Relaxed surfaces of Ti2InN (P63/mmc)

Miller indices refer to the conventional cell with roughly a = 3.1 Å, c = 14.0 Å. A slab's termination, or an adsorbate's site, needn't be the most stable one. Unless it was free, the lattice is the bulk crystal's, which may come from another functional.

A (0001) slab with H added as an adsorbate (HIn8N8Ti16), relaxed in RPBE with the first 16 atoms held:
33
Lattice="6.2326 0 0 -3.1163 5.3976 0 0 0 26.4371" pbc="T T F"
In 0 1.799 6.027
In 3.116 1.799 6.027
In -1.558 4.498 6.027
In 1.558 4.498 6.027
Ti 1.558 0.9 8.533
Ti 4.674 0.9 8.533
Ti 0 3.598 8.533
Ti 3.116 3.598 8.533
N 0 0 9.641
N 3.116 0 9.641
N -1.558 2.699 9.641
N 1.558 2.699 9.641
Ti 0 1.799 10.754
Ti 3.116 1.799 10.754
Ti -1.558 4.498 10.754
Ti 1.558 4.498 10.754
In 1.559 0.899 13.183
In 4.673 0.899 13.183
In 0 3.6 13.183
In 3.116 3.598 13.184
Ti 0 1.799 15.61
Ti 3.116 1.788 15.631
Ti -1.549 4.504 15.631
Ti 1.549 4.504 15.631
N 3.116 0 16.726
N 1.56 2.7 16.726
N 4.673 2.7 16.726
N 3.116 5.395 16.726
Ti 1.544 0.908 17.818
Ti 4.688 0.908 17.818
Ti 0 3.582 17.818
Ti 3.116 3.598 17.816
H 0 1.799 18.798

A (0001) slab with H added as an adsorbate (HIn8N8Ti16), relaxed in RPBE with the first 16 atoms held:
33
Lattice="6.2326 0 0 -3.1163 5.3976 0 0 0 26.4371" pbc="T T F"
In 0 1.799 6.027
In 3.116 1.799 6.027
In -1.558 4.498 6.027
In 1.558 4.498 6.027
Ti 1.558 0.9 8.533
Ti 4.674 0.9 8.533
Ti 0 3.598 8.533
Ti 3.116 3.598 8.533
N 0 0 9.641
N 3.116 0 9.641
N -1.558 2.699 9.641
N 1.558 2.699 9.641
Ti 0 1.799 10.754
Ti 3.116 1.799 10.754
Ti -1.558 4.498 10.754
Ti 1.558 4.498 10.754
In 1.56 0.9 13.188
In 4.673 0.9 13.188
In 0 3.598 13.171
In 3.116 3.597 13.188
Ti 0 1.824 15.622
Ti 3.116 1.799 15.646
Ti -1.537 4.486 15.622
Ti 1.537 4.486 15.622
N 0 0 16.62
N 3.116 0.011 16.758
N 1.567 2.694 16.758
N 4.665 2.694 16.758
Ti 1.501 0.866 17.832
Ti 4.732 0.866 17.832
Ti 0 3.598 17.817
Ti 3.116 3.665 17.832
H 0 0 18.973
